Relaxed structures: P42/mnm MoO2(100) on F-43m GaSb(110)

8 cells of MoO2(100) on 4 of GaSb(110), with [012] along [1-1-2]; the film is strained by +4.3% and −4.8% in the plane and +1.0% along its normal. The learned potential PET-MAD placed the film on the substrate, for up to three pairs of terminations. DFT then relaxed up to 6 Å on each side of the interface, with the rest of the substrate held and the rest of the film rigid, and the same atoms of each slab alone.

The strained slab of P42/mnm MoO2(100) alone (40 Mo and 80 O atoms), relaxed in r2SCAN+rVV10:
120
Lattice="4.3202 6.1097 0 -12.9606 6.1097 0 0 0 25.6" pbc="T T F"
O -2.978 3.434 6.584
O 2.423 4.961 6.584
O -9.458 6.489 6.584
O -4.058 8.016 6.584
O -5.823 3.606 7.029
O -0.422 5.134 7.029
O -12.303 6.661 7.029
O -6.903 8.188 7.029
Mo -1.66 3.93 7.816
Mo 3.741 5.458 7.816
Mo -8.14 6.985 7.816
Mo -2.74 8.512 7.816
Mo -4.222 3.275 8.025
Mo 1.178 4.803 8.025
Mo -10.702 6.33 8.025
Mo -5.302 7.857 8.025
O 0.057 3.282 8.736
O -6.424 6.337 8.736
O -1.023 7.865 8.736
O -7.504 10.919 8.736
O -2.604 2.461 8.868
O 2.796 3.988 8.868
O -9.085 5.516 8.868
O -3.684 7.043 8.868
O -0.744 0.523 9.326
O -7.224 3.578 9.325
O -1.824 5.105 9.325
O -8.304 8.16 9.325
O -4.488 4.509 9.42
O 0.912 6.036 9.42
O -10.968 7.563 9.42
O -5.568 9.091 9.42
Mo -2.197 1.311 10.405
Mo 0.221 1.973 10.366
Mo -8.678 4.366 10.405
Mo -6.259 5.027 10.366
Mo -3.277 5.894 10.405
Mo -0.859 6.555 10.366
Mo -9.758 8.949 10.405
Mo -7.339 9.61 10.367
O -3.966 1.875 11.301
O 1.435 3.403 11.301
O -10.446 4.931 11.3
O -5.046 6.458 11.301
O -1.26 2.737 11.419
O -7.741 5.792 11.419
O -2.34 7.32 11.419
O -8.821 10.375 11.419
O -5.874 3.832 11.834
O -0.473 5.359 11.834
O -12.354 6.886 11.834
O -6.954 8.414 11.834
O -3.157 4.622 11.88
O 2.243 6.15 11.88
O -9.638 7.677 11.88
O -4.237 9.205 11.88
Mo -4.235 3.194 12.859
Mo -1.535 3.958 12.859
Mo 1.165 4.722 12.859
Mo 3.865 5.486 12.859
Mo -10.715 6.249 12.859
Mo -8.015 7.013 12.859
Mo -5.315 7.777 12.859
Mo -2.615 8.54 12.859
O -2.607 2.558 13.892
O 0.093 3.322 13.892
O 2.793 4.086 13.892
O -9.088 5.613 13.892
O -6.387 6.377 13.892
O -3.687 7.14 13.892
O -0.987 7.904 13.892
O -7.467 10.959 13.892
O -0.703 0.644 14.349
O -7.183 3.699 14.349
O -4.483 4.462 14.349
O -1.783 5.226 14.349
O 0.917 5.99 14.349
O -10.963 7.517 14.349
O -8.263 8.281 14.349
O -5.563 9.045 14.349
Mo -2.337 1.301 15.302
Mo 0.363 2.065 15.302
Mo -8.817 4.356 15.302
Mo -6.117 5.12 15.302
Mo -3.417 5.883 15.302
Mo -0.717 6.647 15.302
Mo -9.897 8.938 15.302
Mo -7.197 9.702 15.302
O -3.961 1.949 16.389
O -1.261 2.713 16.389
O 1.439 3.477 16.389
O -10.441 5.004 16.389
O -7.741 5.768 16.389
O -5.041 6.531 16.389
O -2.341 7.295 16.389
O -8.821 10.35 16.389
O 0.597 0.881 16.935
O -5.883 3.935 16.935
O -3.183 4.699 16.935
O -0.483 5.463 16.935
O 2.217 6.227 16.935
O -9.664 7.754 16.935
O -6.963 8.518 16.935
O -4.263 9.281 16.935
Mo -4.233 3.187 17.743
Mo -1.533 3.95 17.743
Mo 1.167 4.714 17.743
Mo 3.867 5.478 17.743
Mo -10.713 6.241 17.743
Mo -8.013 7.005 17.743
Mo -5.313 7.769 17.743
Mo -2.613 8.533 17.743
O -2.807 3.323 19.02
O -0.107 4.086 19.02
O 2.593 4.85 19.02
O -9.288 6.377 19.02
O -6.587 7.141 19.02
O -3.887 7.905 19.02
O -1.187 8.669 19.02
O -7.667 11.723 19.02
